Relaxed surfaces of CeOs2Si2 (I4/mmm)

Miller indices refer to the conventional cell with roughly a = 4.2 Å, c = 9.7 Å. A slab's termination, or an adsorbate's site, needn't be the most stable one. Unless it was free, the lattice is the bulk crystal's, which may come from another functional.

A (001) slab (6 Ce, 12 Os and 12 Si atoms), relaxed in PBEsol:
30
Lattice="5.8639 0 0 0 5.8639 0 0 0 30.1609" pbc="T T F"
Ce 0 0 8.215
Si 2.932 0 9.01
Si 0 2.932 9.011
Os 1.504 1.504 10.217
Os 4.36 1.504 10.217
Os 1.504 4.36 10.217
Os 4.36 4.36 10.217
Si 0 0 11.359
Si 2.932 2.932 11.481
Ce 2.932 0 12.638
Ce 0 2.932 12.65
Si 0 0 13.886
Si 2.932 2.932 13.915
Os 1.462 1.466 15.08
Os 4.402 1.466 15.08
Os 1.462 4.398 15.08
Os 4.402 4.398 15.08
Si 2.932 0 16.245
Si 0 2.932 16.275
Ce 0 0 17.511
Ce 2.932 2.932 17.522
Si 2.932 0 18.68
Si 0 2.932 18.802
Os 1.504 1.428 19.944
Os 4.36 1.428 19.944
Os 1.504 4.436 19.944
Os 4.36 4.436 19.944
Si 0 0 21.15
Si 2.932 2.932 21.151
Ce 0 2.932 21.945

A (001) slab (3 Ce, 6 Os and 6 Si atoms), relaxed in PBEsol with the first 5 atoms held:
15
Lattice="4.1464 0 0 0 4.1464 0 0 0 28.9171" pbc="T T F"
Si 2.073 2.073 12.65
Os 2.073 0 13.837
Os 0 2.073 13.837
Si 0 0 15.023
Ce 2.073 2.073 16.267
Si 0 0 7.897
Os 2.073 0 9.023
Os 0 2.073 9.023
Si 2.073 2.073 10.167
Ce 0 0 11.34
Si 0 0 17.489
Os 2.073 0 18.732
Os 0 2.073 18.732
Si 2.073 2.073 19.996
Ce 0 0 20.788

A (105) slab (12 Ce, 24 Os and 24 Si atoms), relaxed in PBEsol:
60
Lattice="8.2928 0 0 -2.0732 11.4489 0 0 0 26.1414" pbc="T T F"
Si 2.116 2.466 8.11
Si 6.176 2.464 8.108
Ce 0.001 0.191 8.192
Os 2.07 4.798 8.449
Os 6.222 4.794 8.436
Os -0.001 2.997 9.123
Os 4.147 2.958 9.22
Si 4.151 5.373 9.341
Si -0.005 5.456 9.264
Ce 2.088 7.705 9.7
Ce 6.205 7.712 9.728
Si 0.019 10.038 9.736
Si 4.127 10.043 9.731
Os 2.094 1.008 9.975
Os 6.198 1.009 9.977
Os 2.074 10.616 10.815
Os 6.219 10.574 10.855
Si 0.001 1.527 11.04
Si 4.145 1.521 11.108
Ce 2.068 3.969 11.224
Ce 6.226 3.959 11.22
Si -0.003 6.359 11.566
Si 4.149 6.354 11.598
Os 4.159 8.734 11.748
Os -0.013 8.738 11.755
Os 6.224 6.842 12.631
Os 2.069 6.861 12.608
Si 2.074 9.255 12.792
Si 6.219 9.223 12.859
Ce 2.049 0.181 13.071
Ce 6.244 0.191 13.071
Si 0.001 2.598 13.283
Si 4.146 2.566 13.35
Os -0.004 4.979 13.511
Os 4.151 4.96 13.533
Os 2.06 3.087 14.394
Os 6.233 3.083 14.387
Si 2.071 5.467 14.543
Si 6.222 5.462 14.576
Ce -0.006 7.863 14.921
Ce 4.152 7.852 14.917
Si 2.075 10.3 15.033
Si 6.219 10.294 15.101
Os 0.001 1.247 15.286
Os 4.146 1.206 15.326
Os 0.022 10.812 16.165
Os 4.125 10.813 16.166
Si 2.093 1.778 16.411
Si 6.2 1.783 16.406
Ce 0.014 4.109 16.413
Ce 4.132 4.116 16.442
Si 2.069 6.449 16.801
Si 6.225 6.365 16.878
Os 2.073 8.863 16.922
Os 6.22 8.824 17.019
Os -0.002 7.027 17.705
Os 4.149 7.023 17.692
Ce -0.001 0.182 17.949
Si 0.043 9.358 18.034
Si 4.104 9.355 18.032
